Relaxed structures: Cd2InSbO6

A uniaxial stress strained Cd2InSbO6 along [0001]. Positive strain is tensile. Indices refer to the conventional cell of the ordered crystal (R3). The atoms and the rest of the lattice relaxed, so that the only stress is the imposed one.

Cd2InSbO6 (R3), relaxed in HSE06 (VASP):
{"group": "R3", "cell": {"a": 5.545, "c": 14.158}, "sites": [["Cd", "3a", 0, 0, 0.4961], ["Cd", "3a", 0, 0, 0.9988], ["In", "3a", 0, 0, 0.2261], ["O", "9b", 0.0045, 0.3938, 0.4614], ["O", "9b", 0.071, 0.7069, 0.3006], ["Sb", "3a", 0, 0, 0.7217]]}

Cd2InSbO6 (R3), relaxed in PBEsol (VASP):
{"group": "R3", "cell": {"a": 5.558, "c": 14.129}, "sites": [["Cd", "3a", 0, 0, 0.4966], ["Cd", "3a", 0, 0, 0], ["In", "3a", 0, 0, 0.2271], ["O", "9b", 0.0012, 0.3895, 0.4614], ["O", "9b", 0.0684, 0.7029, 0.2995], ["Sb", "3a", 0, 0, 0.7223]]}

Cd2InSbO6 (R3), +0.75% uniaxial strain along [0001], relaxed in HSE06 (VASP):
{"group": "R3", "cell": {"a": 5.535, "c": 14.265}, "sites": [["Cd", "3a", 0, 0, 0], ["Cd", "3a", 0, 0, 0.503], ["In", "3a", 0, 0, 0.7741], ["O", "9b", 0.0308, 0.6263, 0.0328], ["O", "9b", 0.0604, 0.3375, 0.8724], ["Sb", "3a", 0, 0, 0.2785]]}

Cd2InSbO6 (R3), +0.75% uniaxial strain along [0001], relaxed in PBEsol (VASP):
{"group": "R3", "cell": {"a": 5.548, "c": 14.236}, "sites": [["Cd", "3a", 0, 0, 0.0009], ["Cd", "3a", 0, 0, 0.4975], ["In", "3a", 0, 0, 0.2268], ["O", "9b", 0.0008, 0.3895, 0.461], ["O", "9b", 0.0685, 0.7031, 0.2995], ["Sb", "3a", 0, 0, 0.722]]}

Cd2InSbO6 (R3), +0.75% uniaxial strain along [0001], relaxed in r2SCAN (VASP):
{"group": "R3", "cell": {"a": 5.551, "c": 14.212}, "sites": [["Cd", "3a", 0, 0, 0.4962], ["Cd", "3a", 0, 0, 0.999], ["In", "3a", 0, 0, 0.2261], ["O", "9b", 0.0037, 0.3938, 0.4614], ["O", "9b", 0.0714, 0.707, 0.3005], ["Sb", "3a", 0, 0, 0.7218]]}

Cd2InSbO6 (R3), +1.5% uniaxial strain along [0001], relaxed in HSE06 (VASP):
{"group": "R3", "cell": {"a": 5.525, "c": 14.372}, "sites": [["Cd", "3a", 0, 0, 0.001], ["Cd", "3a", 0, 0, 0.4979], ["In", "3a", 0, 0, 0.2258], ["O", "9b", 0.0038, 0.3937, 0.4606], ["O", "9b", 0.0713, 0.7073, 0.3004], ["Sb", "3a", 0, 0, 0.7212]]}

Cd2InSbO6 (R3), +1.5% uniaxial strain along [0001], relaxed in PBEsol (VASP):
{"group": "R3", "cell": {"a": 5.537, "c": 14.342}, "sites": [["Cd", "3a", 0, 0, 0.0018], ["Cd", "3a", 0, 0, 0.4984], ["In", "3a", 0, 0, 0.2266], ["O", "9b", 0.0006, 0.3894, 0.4606], ["O", "9b", 0.0686, 0.7033, 0.2994], ["Sb", "3a", 0, 0, 0.7217]]}

Cd2InSbO6 (R3), +1.5% uniaxial strain along [0001], relaxed in r2SCAN (VASP):
{"group": "R3", "cell": {"a": 5.54, "c": 14.318}, "sites": [["Cd", "3a", 0, 0, 0.5029], ["Cd", "3a", 0, 0, 0], ["In", "3a", 0, 0, 0.774], ["O", "9b", 0.0309, 0.6261, 0.0329], ["O", "9b", 0.0604, 0.3367, 0.8724], ["Sb", "3a", 0, 0, 0.2784]]}

Cd2InSbO6 (R3), +2.25% uniaxial strain along [0001], relaxed in HSE06 (VASP):
{"group": "R3", "cell": {"a": 5.515, "c": 14.478}, "sites": [["Cd", "3a", 0, 0, 0.002], ["Cd", "3a", 0, 0, 0.4987], ["In", "3a", 0, 0, 0.2256], ["O", "9b", 0.0035, 0.3937, 0.4602], ["O", "9b", 0.0713, 0.7075, 0.3004], ["Sb", "3a", 0, 0, 0.721]]}

Cd2InSbO6 (R3), +2.25% uniaxial strain along [0001], relaxed in PBEsol (VASP):
{"group": "R3", "cell": {"a": 5.527, "c": 14.448}, "sites": [["Cd", "3a", 0, 0, 0.0027], ["Cd", "3a", 0, 0, 0.4993], ["In", "3a", 0, 0, 0.2263], ["O", "9b", 0.0003, 0.3894, 0.4603], ["O", "9b", 0.0686, 0.7035, 0.2994], ["Sb", "3a", 0, 0, 0.7215]]}

Cd2InSbO6 (R3), +2.25% uniaxial strain along [0001], relaxed in r2SCAN (VASP):
{"group": "R3", "cell": {"a": 5.531, "c": 14.424}, "sites": [["Cd", "3a", 0, 0, 0.001], ["Cd", "3a", 0, 0, 0.498], ["In", "3a", 0, 0, 0.2258], ["O", "9b", 0.003, 0.3937, 0.4605], ["O", "9b", 0.0715, 0.7074, 0.3003], ["Sb", "3a", 0, 0, 0.7213]]}

Cd2InSbO6 (R3), +2.25% uniaxial strain along [0001], other dimensions held, relaxed in HSE06 (VASP):
{"group": "R3", "cell": {"a": 5.545, "c": 14.478}, "sites": [["Cd", "3a", 0, 0, 0.0021], ["Cd", "3a", 0, 0, 0.4986], ["In", "3a", 0, 0, 0.2258], ["O", "9b", 0.004, 0.3938, 0.4601], ["O", "9b", 0.0714, 0.707, 0.3003], ["Sb", "3a", 0, 0, 0.721]]}

Cd2InSbO6 (R3), +2.25% uniaxial strain along [0001], other dimensions held, relaxed in PBEsol (VASP):
{"group": "R3", "cell": {"a": 5.558, "c": 14.448}, "sites": [["Cd", "3a", 0, 0, 0.5008], ["Cd", "3a", 0, 0, 0.997], ["In", "3a", 0, 0, 0.7734], ["O", "9b", 0.0323, 0.6304, 0.034], ["O", "9b", 0.056, 0.3341, 0.8732], ["Sb", "3a", 0, 0, 0.2785]]}

Cd2InSbO6 (R3), +2.25% uniaxial strain along [0001], other dimensions held, relaxed in r2SCAN (VASP):
{"group": "R3", "cell": {"a": 5.561, "c": 14.424}, "sites": [["Cd", "3a", 0, 0, 0.502], ["Cd", "3a", 0, 0, 0.9988], ["In", "3a", 0, 0, 0.774], ["O", "9b", 0.0313, 0.6265, 0.033], ["O", "9b", 0.0604, 0.3368, 0.8728], ["Sb", "3a", 0, 0, 0.2787]]}
